Relaxed structures: R-3m CdCl2(0001) on R-3 SbI3(0001)

4 cells of CdCl2(0001) on 1 of SbI3(0001), with [2-1-10] along [1-210]; the film is strained by −3.2% and −3.2% in the plane and +3.5% along its normal. The learned potential PET-MAD placed the film on the substrate, for up to three pairs of terminations. DFT then relaxed up to 6 Å on each side of the interface, with the rest of the substrate held and the rest of the film rigid, and the same atoms of each slab alone.

The interface (16 Cd, 32 Cl, 18 I and 6 Sb atoms), relaxed in r2SCAN+rVV10:
72
Lattice="7.4315 0 0 -3.7157 6.4359 0 0 0 56" pbc="T T F"
I 1.218 2.159 7.129
I -2.451 4.308 7.128
I 1.245 6.409 7.129
Sb 0.005 0.001 8.91
Sb 0.004 4.295 8.871
I -1.205 2.13 10.655
I 2.479 4.321 10.653
I -1.262 6.42 10.659
I 4.919 0.023 13.994
I 1.276 2.164 13.994
I 4.952 4.249 13.994
Sb 3.716 2.145 15.737
Sb 0 4.291 15.797
I -1.237 2.187 17.54
I 2.44 4.271 17.54
I -1.203 6.413 17.54
I 1.212 2.082 20.874
I 4.933 4.285 20.877
I 1.268 6.4 20.871
Sb 3.709 6.401 22.599
Sb 3.709 2.107 22.673
I 2.461 0.033 24.43
I 6.122 2.075 24.422
I 2.533 4.22 24.413
Cl 0.004 1.858 27.879
Cl 3.7 1.86 27.854
Cl -1.881 5.049 27.867
Cl 1.814 5.094 27.887
Cd 1.85 0.773 29.357
Cd 5.556 0.797 29.371
Cd -0.023 3.999 29.39
Cd 3.685 3.999 29.36
Cl 1.844 2.922 30.869
Cl 5.546 2.928 30.874
Cl 3.699 6.144 30.861
Cl -0.022 6.152 30.873
Cl 1.835 0.771 33.865
Cl 5.551 0.771 33.865
Cl -0.023 3.989 33.865
Cl 3.693 3.989 33.865
Cd 1.835 2.916 35.37
Cd 5.551 2.916 35.37
Cd -0.023 6.134 35.37
Cd 3.693 6.134 35.37
Cl -0.023 1.844 36.875
Cl 3.693 1.844 36.875
Cl -1.881 5.061 36.875
Cl 1.835 5.061 36.875
Cl 1.835 2.916 39.861
Cl 5.551 2.916 39.861
Cl -0.023 6.134 39.861
Cl 3.693 6.134 39.861
Cd -0.023 1.843 41.366
Cd 3.693 1.843 41.366
Cd -1.881 5.061 41.366
Cd 1.835 5.061 41.366
Cl 1.835 0.771 42.87
Cl 5.551 0.771 42.87
Cl -0.023 3.989 42.87
Cl 3.693 3.989 42.87
Cl -0.023 1.842 45.865
Cl 3.692 1.842 45.865
Cl -1.881 5.06 45.865
Cl 1.835 5.06 45.865
Cd 1.836 0.768 47.366
Cd 5.551 0.768 47.366
Cd -0.022 3.986 47.366
Cd 3.693 3.986 47.366
Cl 1.836 2.913 48.872
Cl 5.552 2.913 48.872
Cl -0.022 6.131 48.872
Cl 3.694 6.131 48.872

The strained slab of R-3m CdCl2(0001) alone (16 Cd and 32 Cl atoms), relaxed in r2SCAN+rVV10:
48
Lattice="7.4315 0 0 -3.7157 6.4359 0 0 0 34.56" pbc="T T F"
Cl -0.024 1.828 6.766
Cl 3.692 1.828 6.768
Cl -1.882 5.046 6.769
Cl 1.834 5.045 6.768
Cd 1.834 0.757 8.275
Cd 5.55 0.756 8.274
Cd -0.023 3.974 8.277
Cd 3.692 3.974 8.277
Cl 1.834 2.901 9.776
Cl 5.55 2.902 9.776
Cl -0.026 6.12 9.774
Cl 3.692 6.12 9.775
Cl 1.835 0.756 12.787
Cl 5.551 0.756 12.787
Cl -0.023 3.974 12.787
Cl 3.693 3.974 12.787
Cd 1.835 2.902 14.292
Cd 5.551 2.902 14.292
Cd -0.023 6.12 14.292
Cd 3.693 6.12 14.292
Cl -0.023 1.83 15.796
Cl 3.693 1.83 15.796
Cl -1.88 5.047 15.796
Cl 1.835 5.047 15.796
Cl 1.835 2.902 18.783
Cl 5.551 2.902 18.783
Cl -0.023 6.12 18.783
Cl 3.693 6.12 18.783
Cd -0.023 1.829 20.288
Cd 3.693 1.829 20.288
Cd -1.88 5.047 20.288
Cd 1.835 5.047 20.288
Cl 1.835 0.757 21.792
Cl 5.551 0.757 21.792
Cl -0.023 3.975 21.792
Cl 3.693 3.975 21.792
Cl -0.023 1.828 24.787
Cl 3.693 1.828 24.787
Cl -1.881 5.046 24.787
Cl 1.835 5.046 24.787
Cd 1.836 0.754 26.287
Cd 5.552 0.754 26.287
Cd -0.022 3.972 26.287
Cd 3.694 3.972 26.287
Cl 1.837 2.899 27.794
Cl 5.552 2.899 27.794
Cl -0.021 6.117 27.794
Cl 3.695 6.117 27.794
